Relaxed structures from a DFT study of an O vacancy near the interface of amorphous Al2O3 on amorphous InGaZnO4

They can include metastable forms and reference structures, such as a clean host or a free molecule. Learned potentials proposed many of the starting structures, and made any amorphous part.

A periodic cell (Al104Ga40In40O315Zn40), relaxed in HSE06:
539
Lattice="11 11 0 -11 11 0 0 0 25.6374" pbc="T T T"
O 0.165 9.976 0.16
Ga -2.689 3.721 0.307
O 7.488 9.303 0.265
O -3.434 9.435 0.26
O 0.246 20.904 0.267
In 2.758 4.139 0.543
In 2.559 14.973 0.46
O -5.313 7.167 0.618
Zn 6.817 11.083 0.611
Zn -4.082 11.233 0.616
Zn 3.539 11.617 0.636
Ga -3.016 14.658 0.623
Zn -7.455 11.605 0.67
O -2.074 5.327 1.068
In -0.118 6.104 1.074
In -7.42 7.512 1.064
In 3.177 7.708 1.14
O 1.145 7.814 1.097
In -1.612 9.058 1.101
O -2.061 16.223 1.148
Ga 5.69 16.298 1.071
O 1.406 18.702 1.141
In -1.639 20.043 1.082
O -4.845 14.11 1.199
O 5.873 14.22 1.179
In -0.07 17.118 1.164
O 3.874 5.734 1.322
O 3.835 16.384 1.291
Ga 5.623 6.544 1.521
O -1.821 2.699 1.6
Zn 0.106 2.892 1.596
O -7.644 9.835 1.567
O 3.245 9.857 1.58
O 3.037 13.241 1.624
O -7.867 13.324 1.621
Zn -0.095 13.925 1.56
O 0.463 0.955 1.749
O 0.375 11.945 1.719
Zn -9.516 9.641 1.831
Zn 1.363 10.042 1.763
O -1.964 13.597 1.761
O 0.976 4.53 2.155
O 0.875 15.467 2.216
O -5.15 11.238 2.341
O 5.737 11.273 2.264
O -1.309 7.486 2.539
O 8.847 10.541 2.523
O -2.172 10.506 2.592
Ga -5.086 13.044 2.6
Ga 5.857 13.079 2.554
O -1.328 18.507 2.586
O -4.604 5.573 2.86
O 4.523 7.763 2.904
Zn -2.548 5.8 2.954
Zn -2.495 16.795 2.976
O -6.66 7.717 3.065
Ga -0.645 11.332 3.142
Ga 10.426 11.29 3.089
O -4.559 16.853 3.085
In -6.656 9.894 3.423
In 4.352 9.94 3.407
Ga 2.885 13.04 3.426
Ga -8.061 13.058 3.42
Zn -2.1 2.851 3.491
O 0.439 9.761 3.491
O 0.448 20.718 3.513
O 1.28 6.786 3.641
Zn -2.118 13.838 3.668
O 1.111 17.72 3.745
O 7.228 12.987 3.768
Ga 1.464 4.928 3.921
Ga -0.119 7.964 3.884
O -3.806 12.994 3.934
O 4.655 13.647 3.871
O -6.301 13.688 3.872
Zn -5.851 15.676 4.032
Zn 5.028 15.67 3.978
Ga 1.373 15.871 3.974
Ga -0.206 18.975 4.001
O -8.025 11.374 4.092
O 2.942 11.354 4.09
Zn 3.12 7.109 4.218
In 7.512 10.924 4.226
O 1.726 3.047 4.335
O -1.681 4.536 4.261
In -4.952 7.333 4.313
In -3.549 10.865 4.265
O -1.7 15.57 4.327
Zn 2.935 18.127 4.275
O 6.076 9.481 4.45
O 1.701 14.006 4.39
O -0.839 1.457 4.492
O 3.334 5.189 4.524
O -4.947 9.386 4.466
In 6.176 7.46 4.557
O -0.852 12.449 4.58
O 3.245 16.178 4.559
O 3.121 8.831 5.047
Zn 1.684 10.141 4.998
Zn -9.308 10.2 5.007
O -3.086 6.906 5.055
O -7.963 8.844 5.133
O -2.981 17.985 5.257
Ga -5.206 13.38 5.534
Ga 5.716 13.396 5.52
O 6.204 15.184 5.519
Zn 0.162 3.006 5.619
O 8.847 10.088 5.602
O -4.736 15.193 5.591
O -0.307 8.068 5.673
O -2.189 10.089 5.669
Zn 0.169 13.905 5.692
O 0.93 4.939 5.81
O -0.256 19.129 5.805
O 0.877 15.883 5.89
In -2.731 5.002 5.957
O 6.658 11.924 5.986
O -5.927 6.822 6.131
O -4.333 11.875 6.065
In -2.653 16.05 6.065
O 5.061 6.84 6.19
In 2.842 4.023 6.318
In 2.815 15.016 6.352
In 9.872 11.581 6.545
In -2.244 8.211 6.639
O -6.823 13.314 6.556
O 4.152 13.293 6.579
Zn 0.334 6.535 6.685
O 0.921 10.714 6.716
O -10.084 10.755 6.723
In -1.17 11.514 6.706
Zn 0.384 17.524 6.748
In -2.17 19.284 6.767
In -7.053 8.324 6.939
O -1.227 2.643 7.03
In 3.859 8.307 6.956
Zn -8.224 11.938 7.099
Zn 2.752 11.915 7.109
O -1.242 13.601 7.105
O 1.518 2.561 7.152
O 1.519 13.525 7.202
O -6.789 10.403 7.326
O 4.199 10.385 7.307
Zn -5.349 5.396 7.396
O -1.536 6.248 7.356
Zn -5.325 16.375 7.436
O -1.46 17.293 7.485
O 1.814 7.679 7.581
O 1.82 18.686 7.623
In 6.415 10.833 7.699
O -3.553 4.444 7.792
O -3.91 8.794 7.847
In -4.536 10.813 7.784
O 7.109 8.839 7.86
Ga 0.865 9.274 7.893
O -3.514 15.474 7.865
Ga 0.886 20.291 7.878
O 4.001 4.492 7.981
O 4.006 15.474 7.989
O 8.488 11.444 8.187
O -2.501 11.425 8.39
O -0.827 8.897 8.48
In 8.105 13.572 8.503
Ga -6.591 13.726 8.537
In -2.905 13.573 8.562
Ga 4.425 13.711 8.553
O -0.819 20.032 8.597
O -4.916 12.927 8.667
O 6.099 12.897 8.663
In 0.273 3.044 8.782
In 0.273 14.033 8.819
Zn -2.399 5.509 9.008
O -6.758 8.335 9.055
O 4.222 8.334 9.054
O -7.663 12.189 9.102
O 3.357 12.157 9.107
Zn -2.366 16.527 9.084
Ga -7.088 10.229 9.201
Ga 3.916 10.222 9.201
O -5.075 6.099 9.29
O 5.917 6.116 9.32
O -9 9.77 9.344
O 1.993 9.751 9.34
O -0.014 1.103 9.495
O -0.011 12.069 9.477
O -1.535 3.791 9.636
Zn 2.266 7.6 9.591
Zn 2.294 18.601 9.587
In -4.675 8.124 9.665
In 6.306 8.148 9.661
O -1.511 14.811 9.681
O 5.717 10.399 9.818
O -5.307 10.428 9.858
O 1.666 3.918 10.018
O 1.673 14.913 10.037
Ga -1.005 7.935 10.075
In 9.383 10.992 10.051
Zn -9.321 11.521 10.113
Zn 1.689 11.51 10.096
Ga -0.978 18.923 10.134
O -2.65 7.052 10.218
O -2.649 18.092 10.245
Ga 4.7 5.291 10.401
O 0.495 6.955 10.401
In -1.6 11.189 10.406
O -6.491 14.434 10.377
O 4.519 14.431 10.377
Ga 4.714 16.288 10.379
O 0.513 17.941 10.414
Zn 6.135 12.27 10.569
Zn -4.954 12.351 10.573
O 8.082 12.542 10.61
O -3.014 12.696 10.684
O 3.218 6.427 10.781
O 3.227 17.413 10.779
Ga 2.851 3.032 11.192
Ga 2.874 14.027 11.195
O -1.245 9.364 11.286
O -1.226 20.392 11.292
In 1.191 5.348 11.612
In 1.211 16.338 11.626
In -1.791 2.88 11.728
O -8.834 12.419 11.703
O 2.178 12.413 11.685
In -1.828 14.017 11.744
O -7.605 9.356 11.862
O 3.39 9.357 11.856
O -5.552 5.93 12.04
Zn -3.44 6.276 11.966
Ga -6.769 7.517 11.99
Ga 4.226 7.515 12
O -5.092 8.475 11.96
O 5.9 8.475 11.977
Zn -3.488 17.349 11.986
O 5.431 5.932 12.062
O -0.044 3.71 12.27
O -5.772 12.227 12.282
O 5.245 12.22 12.25
O -0.031 14.685 12.304
O -2.892 4.521 12.4
Zn -5.976 10.329 12.371
Zn 4.999 10.331 12.407
O 2.84 4.266 12.521
O -0.899 12.021 12.549
O 2.836 15.238 12.546
O -2.896 15.619 12.457
O -0.874 1.086 12.76
Ga 0.91 12.256 12.986
Ga 0.948 1.26 13.06
Ga -1.198 8.908 13.091
Ga -1.203 19.954 13.096
O -2.698 7.754 13.212
O -2.706 18.792 13.227
Ga -8.708 9.117 13.342
Ga 2.282 9.105 13.329
O 0.542 8.268 13.434
Zn 4.36 15.895 13.435
O 0.538 19.287 13.427
Zn 4.351 4.884 13.462
O 3.262 7.361 13.532
O 3.261 18.35 13.517
O 0.59 16.621 13.647
O 0.598 5.62 13.659
Ga -5.043 13.029 13.718
Ga 5.934 13.031 13.708
Ga -4.31 8.433 13.772
Ga 6.68 8.448 13.797
O -3.181 13.201 13.784
O 7.782 13.179 13.789
O -9.474 10.745 13.93
O 1.505 10.748 13.878
O -5.118 14.829 14.042
O 5.874 14.835 14.034
Al 0.07 4.001 14.062
Al -3.245 4.053 14.061
O -4.736 10.186 14.076
O 6.227 10.191 14.093
Al 0.065 15.008 14.101
Al -3.259 15.089 14.096
O 1.006 2.526 14.337
O 0.89 13.445 14.337
O 9.479 9.949 14.586
O -1.498 9.959 14.562
Al 0.642 6.982 14.674
Al 0.643 17.99 14.652
O -1.556 3.811 14.836
In -1.693 12.067 14.771
In 9.301 12.075 14.783
O -1.575 14.849 14.862
O -3.529 5.576 15.033
O -7.905 9.22 15.121
O 3.087 9.238 15.114
O -3.551 16.594 15.078
O -5.266 7.595 15.212
Al -7.363 7.496 15.327
Al 3.633 7.513 15.344
O 5.736 7.615 15.251
O 4.124 16.686 15.347
O 4.123 5.701 15.363
O 5.31 12.448 15.388
O -5.661 12.45 15.4
O -0.81 7.252 15.617
Al 1.915 10.448 15.619
O -0.809 18.235 15.601
Al -9.07 10.423 15.68
Al -4.808 10.922 15.682
Al 6.173 10.931 15.694
O 1.969 17.766 15.742
O 3.075 3.401 15.844
Al -5.17 5.674 15.812
O 1.971 6.774 15.767
O 3.057 14.385 15.817
Al -5.184 16.699 15.865
Al -1.189 8.992 16.047
O 0.67 15.254 16.042
Al -1.183 19.972 16.032
Al 1.402 2.521 16.087
O 0.669 4.265 16.092
Al 2.448 5.045 16.099
Al -2.376 6.497 16.062
Al 1.382 13.506 16.075
Al 2.448 16.04 16.072
Al -2.36 17.488 16.079
O -3.163 11.307 16.22
O 7.818 11.308 16.227
O -2.833 8.263 16.329
O -8.778 11.992 16.32
O 2.229 11.989 16.307
O -0.482 1.872 16.449
O 8.189 8.246 16.384
O 0.449 9.683 16.359
O -0.504 12.873 16.448
Al -6.408 13.755 16.431
Al 4.587 13.762 16.413
O 0.436 20.654 16.394
Al -1.175 3.574 16.658
Al -1.21 14.565 16.678
O -5.483 9.743 16.788
O 5.525 9.749 16.821
O -5.266 15.103 16.806
O 5.741 15.098 16.779
Al -4.505 8.208 16.917
Al 6.512 8.22 16.955
O -2.067 5.139 17.186
O -2.936 13.813 17.242
O 8.073 13.803 17.236
O -2.075 16.145 17.221
O -4.329 6.382 17.343
O -7.044 7.652 17.278
O 3.947 7.663 17.307
O -4.352 17.391 17.395
Al -3.715 4.318 17.612
Al -3.724 15.325 17.643
O -8.306 10.142 17.683
O 2.723 10.166 17.716
Al -6.834 9.302 17.826
Al 7.897 12.149 17.777
Al -3.105 12.155 17.773
O 2.499 16.208 17.838
O 2.516 5.205 17.867
Al 4.177 9.306 17.863
O -6.744 12.912 17.927
O 4.287 12.935 17.929
O 1.518 13.574 18.047
O 1.522 2.575 18.066
Al 0.971 9.588 18.066
Al 2.627 12.049 18.137
Al 0.956 20.564 18.108
Al -8.402 12.036 18.152
Al 2.707 6.874 18.334
Al 2.729 17.868 18.324
O -0.689 3.51 18.495
O 1.35 7.952 18.542
O -0.829 9.099 18.534
O -0.688 14.508 18.508
O -4.529 11.548 18.63
Al 1.159 15.3 18.648
O 1.362 18.924 18.569
O -0.81 20.08 18.625
Al -0.125 1.79 18.655
Al 1.152 4.297 18.651
O -4.272 8.483 18.691
O 6.736 8.494 18.735
O 6.483 11.533 18.654
Al -0.114 12.791 18.674
O -10.151 11.202 18.835
O 0.866 11.202 18.836
O -1.678 11.823 18.752
O 9.314 11.808 18.764
O 0.12 5.74 18.907
O 0.114 16.727 18.946
Al -3.799 6.777 19.134
Al -1.548 5.043 19.204
Al -3.804 17.78 19.168
O -3.533 4.737 19.318
O -2.061 6.83 19.302
Al -0.316 7.439 19.258
Al -1.544 16.036 19.26
Al -0.31 18.424 19.318
O -3.546 15.719 19.357
O -2.069 17.811 19.365
Al -5.934 12.492 19.46
Al 5.121 12.518 19.467
O -6.471 9.333 19.598
Al -1.532 10.303 19.636
O 4.545 9.339 19.653
Al 9.47 10.304 19.679
Al -4.639 9.955 19.762
Al 6.373 9.965 19.802
O -7.707 11.854 19.89
O 3.327 11.895 19.879
O 3.49 17.727 19.917
O 3.415 6.75 19.954
O -5.044 6.373 20.338
O 5.905 6.38 20.33
O 1.947 15.224 20.303
O 1.897 4.232 20.353
O 0.444 1.922 20.451
O -3.025 10.179 20.477
O 7.978 10.159 20.524
O 0.475 12.918 20.459
O -5.136 13.811 20.454
O 6.004 13.79 20.452
Al -6.153 7.757 20.711
Al 4.822 7.76 20.745
Al -10.041 11.204 20.728
Al 0.993 11.182 20.713
O -8.981 9.741 20.841
O -5.478 11.323 20.837
Al -4.901 15.62 20.781
Al 6.163 15.614 20.785
O -1.251 4.707 20.934
O 2.106 9.729 20.875
Al 3.768 10.507 20.935
O 5.551 11.353 20.88
O 0.094 7.482 20.983
Al -7.277 10.419 20.951
O -0.549 10.367 21.047
O -1.235 15.684 21.005
Al 2.984 16.472 21.039
O 0.091 18.459 21.037
Al 2.919 5.494 21.085
O -0.582 21.394 21.111
O -4.801 8.764 21.396
Al 1.291 3.002 21.485
O 6.18 8.765 21.486
Al 1.38 13.996 21.456
O 4.393 15.551 21.629
O 4.358 4.669 21.763
Al 0.015 5.79 21.794
Al 1.645 8.149 21.779
Al -4.502 12.596 21.796
Al 6.609 12.655 21.825
Al 1.642 19.174 21.779
Al 0.119 16.755 21.861
O -7.366 8.312 21.974
O 3.625 8.085 22.08
Al -3.448 9.619 22.1
Al 7.591 9.589 22.149
O -2.842 13.231 22.13
O 1.896 17.333 22.113
O 1.768 6.269 22.168
O -3.838 15.866 22.238
O -3.818 4.844 22.3
O 8.269 13.333 22.264
Al -2.261 14.991 22.256
Al -2.126 4.205 22.403
O 1.014 11.438 22.513
O -10.008 11.472 22.537
O 2.757 13.388 22.456
O -8.332 13.478 22.542
O 0.403 3.975 22.626
O 0.676 15.06 22.617
Al -0.426 10.243 22.828
O -7.162 10.937 22.75
O 3.86 10.874 22.764
O -1.979 9.079 22.938
Al 4.156 14.35 22.91
Al -0.406 21.237 22.889
O -4.098 11.057 22.963
O 6.972 11.074 23.002
Al -6.871 14.367 22.957
O -1.951 20.042 23.009
O -1.254 5.953 23.061
O -5.448 13.345 23.11
O 5.623 13.388 23.127
O 0.711 8.854 23.241
O -0.952 16.963 23.248
Al 2.47 11.827 23.293
Al -8.547 11.856 23.318
O 0.744 19.854 23.301
O -6.001 6.446 23.552
Al -6.871 7.92 23.61
Al -4.458 5.751 23.695
Al -1.781 7.474 23.716
Al 4.123 7.937 23.729
Al -5.692 10.839 23.749
Al 5.347 10.819 23.73
Al -2.276 12.757 23.802
Al -4.331 16.635 23.784
Al -1.641 18.441 23.8
Al 8.725 12.735 23.884
O -1.635 14.467 23.876
O 5.253 6.646 24.071
O -1.015 11.531 24.073
O -1.677 3.554 24.204
O -3.466 7.166 24.155
O 9.977 11.501 24.183
Al 0.017 15.055 24.228
O -3.309 18.039 24.241
Al 0.135 3.883 24.328
O -5.662 9.127 24.252
O 5.322 9.149 24.347
O -6.885 14.533 24.716
O 4.058 14.463 24.675
O 2.724 8.089 24.768
O 2.82 19.039 24.756
O -4.17 15.283 24.852
Al 0.901 8.455 24.983
O -8.862 11.509 24.972
O 2.096 11.594 24.958
Al -5.184 13.689 24.99
Al 5.741 13.667 25.014
Al 1.042 19.395 25.042
O -4.332 4.591 25.078
Al 6.481 8.006 25.138
O 1.042 5.098 25.215
O -0.821 7.676 25.189
Al -4.459 8.219 25.187
O -5.811 11.836 25.222
O 5.188 11.822 25.2
O -3.412 12.817 25.153
O 7.515 12.95 25.183
O 0.987 16.132 25.247
O 0.529 2.511 25.31
O 0.429 13.625 25.294
O -0.733 18.67 25.312
Al 0.351 11.809 25.397
Al 0.431 0.714 25.508
